Relaxed structures: P63/mmc Ti(0001) on R-3m Sb(0001)

9 cells of Ti(0001) on 4 of Sb(0001), with [2-1-10] along [1-210]; the film is strained by −1.5% and −1.5% in the plane and +1.0% along its normal. The learned potential PET-MAD placed the film on the substrate, for up to three pairs of terminations. DFT then relaxed up to 6 Å on each side of the interface, with the rest of the substrate held and the rest of the film rigid, and the same atoms of each slab alone.

The interface (Sb32Ti45), relaxed in r2SCAN+rVV10:
77
Lattice="8.6593 0 0 -4.3296 7.4992 0 0 0 38.4" pbc="T T F"
Sb 0.001 0.005 7.075
Sb 4.33 0.005 7.075
Sb -2.164 3.755 7.075
Sb 2.166 3.755 7.075
Sb 2.168 1.255 8.576
Sb 6.497 1.255 8.576
Sb 0.003 5.004 8.576
Sb 4.332 5.004 8.576
Sb 0.005 2.503 10.896
Sb 4.335 2.503 10.896
Sb -2.16 6.253 10.896
Sb 2.17 6.253 10.896
Sb 0 0 12.386
Sb 4.33 0 12.386
Sb -2.165 3.75 12.386
Sb 2.165 3.75 12.386
Sb 2.165 1.25 14.647
Sb 6.494 1.25 14.647
Sb 0 4.999 14.647
Sb 4.33 4.999 14.647
Sb -0.034 2.507 16.211
Sb 4.314 2.508 16.205
Sb -2.182 6.258 16.225
Sb 2.14 6.274 16.211
Sb 4.386 0.031 18.249
Sb 2.168 3.748 18.169
Sb 6.495 3.687 18.247
Sb 8.62 0.023 18.26
Sb 2.141 1.23 19.815
Sb -0.079 5.043 19.82
Sb 4.333 5.028 19.814
Sb 6.479 1.259 20.048
Ti 2.132 3.768 21.361
Ti -2.185 6.26 22.024
Ti 0.644 1.328 22.193
Ti 3.646 1.311 22.196
Ti -0.737 3.691 22.203
Ti 5.015 3.684 22.196
Ti 0.764 6.292 22.2
Ti 3.501 6.277 22.191
Ti 6.48 1.258 22.619
Ti 2.142 2.151 24.324
Ti 0.752 4.564 24.32
Ti 3.538 4.567 24.323
Ti -3.637 7.098 24.346
Ti -2.198 4.606 24.352
Ti -0.76 7.097 24.351
Ti -0.679 2.138 24.569
Ti 4.958 2.136 24.564
Ti 2.137 7.016 24.569
Ti 0.705 1.259 26.785
Ti 3.591 1.259 26.785
Ti 6.478 1.259 26.785
Ti -0.738 3.759 26.785
Ti 2.148 3.759 26.785
Ti 5.035 3.759 26.785
Ti -2.182 6.258 26.785
Ti 0.705 6.258 26.785
Ti 3.591 6.258 26.785
Ti -0.739 2.092 29.167
Ti 2.147 2.092 29.167
Ti 5.034 2.092 29.167
Ti -2.182 4.592 29.167
Ti 0.704 4.592 29.167
Ti 3.591 4.592 29.167
Ti -3.625 7.091 29.167
Ti -0.739 7.091 29.167
Ti 2.147 7.091 29.167
Ti 0.696 1.26 31.356
Ti 3.582 1.26 31.356
Ti 6.469 1.26 31.356
Ti -0.748 3.76 31.356
Ti 2.139 3.76 31.356
Ti 5.025 3.76 31.356
Ti -2.191 6.26 31.356
Ti 0.696 6.26 31.356
Ti 3.582 6.26 31.356

The strained slab of P63/mmc Ti(0001) alone (Ti45), relaxed in r2SCAN+rVV10:
45
Lattice="8.6593 0 0 -4.3296 7.4992 0 0 0 22.4" pbc="T T F"
Ti 0.686 1.271 6.639
Ti 3.573 1.27 6.638
Ti 6.458 1.27 6.637
Ti -0.756 3.77 6.638
Ti 2.13 3.77 6.637
Ti 5.017 3.77 6.64
Ti -2.199 6.271 6.638
Ti 0.687 6.269 6.64
Ti 3.574 6.271 6.638
Ti -0.745 2.097 8.814
Ti 2.143 2.097 8.815
Ti 5.03 2.096 8.816
Ti -2.186 4.597 8.816
Ti 0.7 4.596 8.816
Ti 3.585 4.597 8.815
Ti -3.629 7.096 8.816
Ti -0.743 7.097 8.816
Ti 2.144 7.097 8.815
Ti 0.714 1.255 11.201
Ti 3.6 1.255 11.201
Ti 6.487 1.255 11.201
Ti -0.729 3.755 11.201
Ti 2.157 3.755 11.201
Ti 5.044 3.755 11.201
Ti -2.172 6.254 11.201
Ti 0.714 6.254 11.201
Ti 3.6 6.254 11.201
Ti -0.73 2.088 13.583
Ti 2.157 2.088 13.583
Ti 5.043 2.088 13.583
Ti -2.173 4.588 13.583
Ti 0.713 4.588 13.583
Ti 3.6 4.588 13.583
Ti -3.616 7.087 13.583
Ti -0.73 7.087 13.583
Ti 2.157 7.087 13.583
Ti 0.705 1.256 15.772
Ti 3.591 1.256 15.772
Ti 6.478 1.256 15.772
Ti -0.738 3.756 15.772
Ti 2.148 3.756 15.772
Ti 5.034 3.756 15.772
Ti -2.182 6.256 15.772
Ti 0.705 6.256 15.772
Ti 3.591 6.256 15.772
